Relaxed structures: Fm-3m PtIn2(111) on F-43m ZnSe(111)B

3 cells of PtIn2(111) on 4 of ZnSe(111)B, with [11-2] along [10-1]; the film is strained by +2.1% and +2.1% in the plane and −2.2% along its normal. The learned potential PET-MAD placed the film on the substrate, for up to three pairs of terminations. DFT then relaxed up to 6 Å on each side of the interface, with the rest of the substrate held and the rest of the film rigid, and the same atoms of each slab alone.

The interface (24 In, 12 Pt, 28 Se and 28 Zn atoms), relaxed in r2SCAN+rVV10:
92
Lattice="7.9828 0 0 3.9914 6.9133 0 0 0 48" pbc="T T F"
Zn 7.977 2.47 6.601
Zn 6.133 5.679 6.596
Zn 9.837 5.685 6.599
Se 0.002 0.001 6.711
Se 3.99 0.205 6.669
Se 2.165 3.359 6.668
Se 5.807 3.357 6.666
Zn 3.992 0.012 9.115
Zn 2.005 3.452 9.115
Zn 5.976 3.452 9.113
Zn 0.001 0.002 9.198
Se 1.999 1.155 9.978
Se 5.983 1.155 9.978
Se 3.99 4.605 9.978
Se 7.981 4.609 9.959
Zn 1.996 1.152 12.416
Zn 5.987 1.152 12.416
Zn 3.991 4.609 12.416
Zn 7.983 4.609 12.416
Se 3.991 2.304 13.231
Se 7.983 2.304 13.231
Se 5.987 5.761 13.231
Se 9.979 5.761 13.231
Zn 3.991 2.304 15.675
Zn 7.983 2.304 15.675
Zn 5.987 5.761 15.675
Zn 9.979 5.761 15.675
Se 0 0 16.49
Se 3.991 0 16.49
Se 1.996 3.457 16.49
Se 5.987 3.457 16.49
Zn 0 0 18.934
Zn 3.991 0 18.934
Zn 1.996 3.457 18.934
Zn 5.987 3.457 18.934
Se 1.996 1.152 19.749
Se 5.987 1.152 19.749
Se 3.991 4.609 19.749
Se 7.983 4.609 19.749
Zn 1.996 1.152 22.193
Zn 5.987 1.152 22.193
Zn 3.991 4.609 22.193
Zn 7.983 4.609 22.193
Se 3.975 2.308 22.993
Se 7.985 2.288 22.995
Se 5.998 5.771 22.995
Se 9.977 5.761 23.032
Zn 8.029 2.223 25.436
Zn 3.899 2.303 25.435
Zn 6.03 5.84 25.437
Zn 9.981 5.763 25.492
Se 5.986 3.453 26.045
Se 4.033 0.062 26.357
Se 9.899 3.462 26.358
Se 4.024 6.843 26.37
Zn 5.986 3.472 28.404
In 4.576 0.993 28.986
In 8.83 3.449 28.986
In 4.573 5.909 29.004
Pt 7.255 1.261 29.816
Pt 3.487 3.437 29.815
Pt 7.259 5.611 29.813
In 1.995 1.15 30.656
In 9.983 5.763 30.658
In 6 3.435 30.962
In 7.33 1.13 32.613
In 3.278 3.477 32.591
In 7.325 5.813 32.591
Pt 1.978 1.185 33.411
Pt 9.959 5.793 33.412
Pt 5.957 3.509 33.53
In 4.632 1.194 34.312
In 8.624 3.499 34.312
In 4.632 5.803 34.312
In 1.971 1.194 36.197
In 5.962 3.499 36.197
In 9.954 5.803 36.197
Pt 4.633 1.194 37.057
Pt 8.625 3.499 37.057
Pt 4.633 5.803 37.057
In 7.296 1.197 37.904
In 3.304 3.501 37.904
In 7.296 5.806 37.904
In 4.636 1.197 39.801
In 8.627 3.501 39.801
In 4.636 5.806 39.801
Pt 7.298 1.196 40.638
Pt 3.307 3.5 40.638
Pt 7.298 5.805 40.638
In 1.976 1.196 41.401
In 5.968 3.501 41.401
In 9.959 5.805 41.401

The slab of F-43m ZnSe(111)B alone (28 Se and 28 Zn atoms), relaxed in r2SCAN+rVV10:
56
Lattice="7.9828 0 0 3.9914 6.9133 0 0 0 33.6" pbc="T T F"
Zn 7.977 2.47 6.547
Zn 6.133 5.679 6.543
Zn 9.837 5.685 6.545
Se 3.99 0.205 6.615
Se 2.165 3.359 6.614
Se 5.807 3.357 6.612
Se 0.002 0.001 6.658
Zn 0.001 0.002 9.144
Zn 3.992 0.012 9.062
Zn 2.005 3.452 9.062
Zn 5.976 3.452 9.06
Se 1.999 1.155 9.924
Se 5.983 1.155 9.924
Se 3.99 4.605 9.924
Se 7.981 4.609 9.905
Zn 1.996 1.152 12.363
Zn 5.987 1.152 12.363
Zn 3.991 4.609 12.363
Zn 7.983 4.609 12.363
Se 3.991 2.304 13.177
Se 7.983 2.304 13.177
Se 5.987 5.761 13.177
Se 9.979 5.761 13.177
Zn 3.991 2.304 15.621
Zn 7.983 2.304 15.621
Zn 5.987 5.761 15.621
Zn 9.979 5.761 15.621
Se 0 0 16.436
Se 3.991 0 16.436
Se 1.996 3.457 16.436
Se 5.987 3.457 16.436
Zn 0 0 18.88
Zn 3.991 0 18.88
Zn 1.996 3.457 18.88
Zn 5.987 3.457 18.88
Se 1.996 1.152 19.695
Se 5.987 1.152 19.695
Se 3.991 4.609 19.695
Se 7.983 4.609 19.695
Zn 1.996 1.152 22.139
Zn 5.987 1.152 22.139
Zn 3.991 4.609 22.139
Zn 7.983 4.609 22.139
Se 3.989 2.303 22.921
Se 5.987 5.761 22.918
Se 9.976 5.76 22.92
Se 7.981 2.304 23.04
Zn 3.992 2.146 25.345
Zn 6.124 5.841 25.341
Zn 9.841 5.844 25.343
Zn 7.992 2.315 25.494
Se 2.04 3.484 26.286
Se 5.941 3.48 26.274
Se 3.988 6.869 26.27
Se 7.98 6.912 26.396
Zn 3.997 4.618 27.038

The strained slab of Fm-3m PtIn2(111) alone (24 In and 12 Pt atoms), relaxed in r2SCAN+rVV10:
36
Lattice="7.9828 0 0 3.9914 6.9133 0 0 0 25.6" pbc="T T F"
In 4.663 1.138 6.666
In 8.654 3.443 6.666
In 4.663 5.747 6.666
Pt 7.332 1.124 7.44
Pt 3.341 3.428 7.44
Pt 7.332 5.732 7.44
In 2.004 1.134 8.247
In 5.996 3.438 8.247
In 9.987 5.743 8.247
In 7.323 1.139 10.172
In 3.332 3.444 10.172
In 7.323 5.748 10.172
Pt 1.992 1.156 10.982
Pt 5.983 3.461 10.982
Pt 9.975 5.765 10.982
In 4.651 1.16 11.848
In 8.642 3.464 11.848
In 4.651 5.769 11.848
In 1.989 1.16 13.733
In 5.98 3.464 13.733
In 9.972 5.769 13.733
Pt 4.652 1.16 14.593
Pt 8.643 3.465 14.593
Pt 4.652 5.769 14.593
In 7.314 1.162 15.44
In 3.323 3.467 15.44
In 7.314 5.771 15.44
In 4.654 1.163 17.337
In 8.646 3.467 17.337
In 4.654 5.771 17.337
Pt 7.316 1.162 18.174
Pt 3.325 3.466 18.174
Pt 7.316 5.771 18.174
In 1.995 1.162 18.937
In 5.986 3.467 18.937
In 9.977 5.771 18.937

The interface (24 In, 12 Pt, 28 Se and 28 Zn atoms), relaxed in r2SCAN+rVV10:
92
Lattice="7.9828 0 0 3.9914 6.9133 0 0 0 50.4" pbc="T T F"
Se 9.933 5.75 6.962
Zn 11.704 6.755 8.434
Zn 9.974 3.702 8.48
Zn 8.177 6.793 8.51
Se 1.98 1.144 9.035
Zn 5.991 3.458 9.389
Se 5.993 1.154 9.625
Se 3.992 4.61 9.618
Se 7.986 4.613 9.639
Zn 1.994 1.152 11.689
Zn 5.989 1.159 12.042
Zn 3.996 4.604 12.036
Zn 7.978 4.607 12.051
Se 3.991 2.304 12.766
Se 7.983 2.304 12.766
Se 5.987 5.761 12.766
Se 9.979 5.761 12.766
Zn 3.991 2.304 15.21
Zn 7.983 2.304 15.21
Zn 5.987 5.761 15.21
Zn 9.979 5.761 15.21
Se 0 0 16.025
Se 3.991 0 16.025
Se 1.996 3.457 16.025
Se 5.987 3.457 16.025
Zn 0 0 18.469
Zn 3.991 0 18.469
Zn 1.996 3.457 18.469
Zn 5.987 3.457 18.469
Se 1.996 1.152 19.284
Se 5.987 1.152 19.284
Se 3.991 4.609 19.284
Se 7.983 4.609 19.284
Zn 1.996 1.152 21.728
Zn 5.987 1.152 21.728
Zn 3.991 4.609 21.728
Zn 7.983 4.609 21.728
Se 3.991 2.304 22.543
Se 7.983 2.304 22.543
Se 5.987 5.761 22.543
Se 9.979 5.761 22.543
Zn 3.875 2.329 24.979
Zn 8.088 2.452 24.968
Zn 9.914 5.665 25.003
Zn 6.033 5.795 24.989
Se 7.96 0.066 25.581
Se 5.963 3.46 25.671
Se 3.977 0.045 25.919
Se 2.016 3.459 26.01
Zn 11.587 6.788 27.861
Zn 6.137 3.497 28.034
Zn 3.919 0.189 28.409
Se 8.094 4.607 28.919
Se 4.21 4.81 28.971
Se 6.118 1.271 29.093
Zn 2.219 3.392 29.309
In 3.107 1.177 30.808
In 7.355 3.678 31.351
In 3.389 5.802 31.42
Pt 6.02 1.262 31.72
Pt 2.042 3.472 31.959
Pt 6.004 5.896 32.124
In 8.658 1.274 32.805
In 4.662 3.422 32.762
In 8.66 5.99 32.769
In 5.971 1.298 34.563
In 9.94 3.638 34.714
In 5.945 5.915 34.796
Pt 8.584 1.345 35.508
Pt 4.622 3.604 35.495
Pt 8.614 5.961 35.491
In 3.278 1.343 36.347
In 7.269 3.647 36.347
In 11.26 5.951 36.347
In 8.599 1.343 38.232
In 4.607 3.647 38.232
In 8.599 5.952 38.232
Pt 3.279 1.343 39.092
Pt 7.27 3.647 39.092
Pt 11.261 5.952 39.092
In 5.941 1.345 39.939
In 9.932 3.65 39.939
In 5.941 5.954 39.939
In 3.281 1.345 41.836
In 7.273 3.65 41.836
In 11.264 5.954 41.836
Pt 5.943 1.344 42.673
Pt 9.935 3.649 42.673
Pt 5.943 5.953 42.673
In 8.604 1.345 43.436
In 4.613 3.649 43.436
In 8.604 5.954 43.436

The slab of F-43m ZnSe(111)B alone (28 Se and 28 Zn atoms), relaxed in r2SCAN+rVV10:
56
Lattice="7.9828 0 0 3.9914 6.9133 0 0 0 35.84" pbc="T T F"
Se 9.933 5.75 6.794
Zn 9.974 3.702 8.312
Zn 8.177 6.793 8.342
Zn 11.704 6.755 8.266
Se 1.98 1.144 8.867
Zn 5.991 3.458 9.221
Se 3.992 4.61 9.45
Se 5.993 1.154 9.457
Se 7.986 4.613 9.471
Zn 1.994 1.152 11.521
Zn 5.989 1.159 11.874
Zn 3.996 4.604 11.868
Zn 7.978 4.607 11.883
Se 3.991 2.304 12.598
Se 7.983 2.304 12.598
Se 5.987 5.761 12.598
Se 9.979 5.761 12.598
Zn 3.991 2.304 15.042
Zn 7.983 2.304 15.042
Zn 5.987 5.761 15.042
Zn 9.979 5.761 15.042
Se 0 0 15.857
Se 3.991 0 15.857
Se 1.996 3.457 15.857
Se 5.987 3.457 15.857
Zn 0 0 18.301
Zn 3.991 0 18.301
Zn 1.996 3.457 18.301
Zn 5.987 3.457 18.301
Se 1.996 1.152 19.116
Se 5.987 1.152 19.116
Se 3.991 4.609 19.116
Se 7.983 4.609 19.116
Zn 1.996 1.152 21.56
Zn 5.987 1.152 21.56
Zn 3.991 4.609 21.56
Zn 7.983 4.609 21.56
Se 3.991 2.304 22.375
Se 7.983 2.304 22.375
Se 5.987 5.761 22.375
Se 9.979 5.761 22.375
Zn 4.013 2.317 24.82
Zn 7.965 2.318 24.82
Zn 5.99 5.739 24.82
Zn 9.981 5.762 24.809
Se 0.017 0.01 25.638
Se 3.975 0.009 25.64
Se 1.996 3.438 25.641
Se 5.987 3.457 25.614
Zn 9.977 3.974 28.016
Zn 8.429 6.658 28.015
Zn 11.528 6.659 28.012
Zn 5.986 3.459 28.061
Se 5.988 1.207 29.05
Se 4.037 4.587 29.05
Se 7.933 4.584 29.05
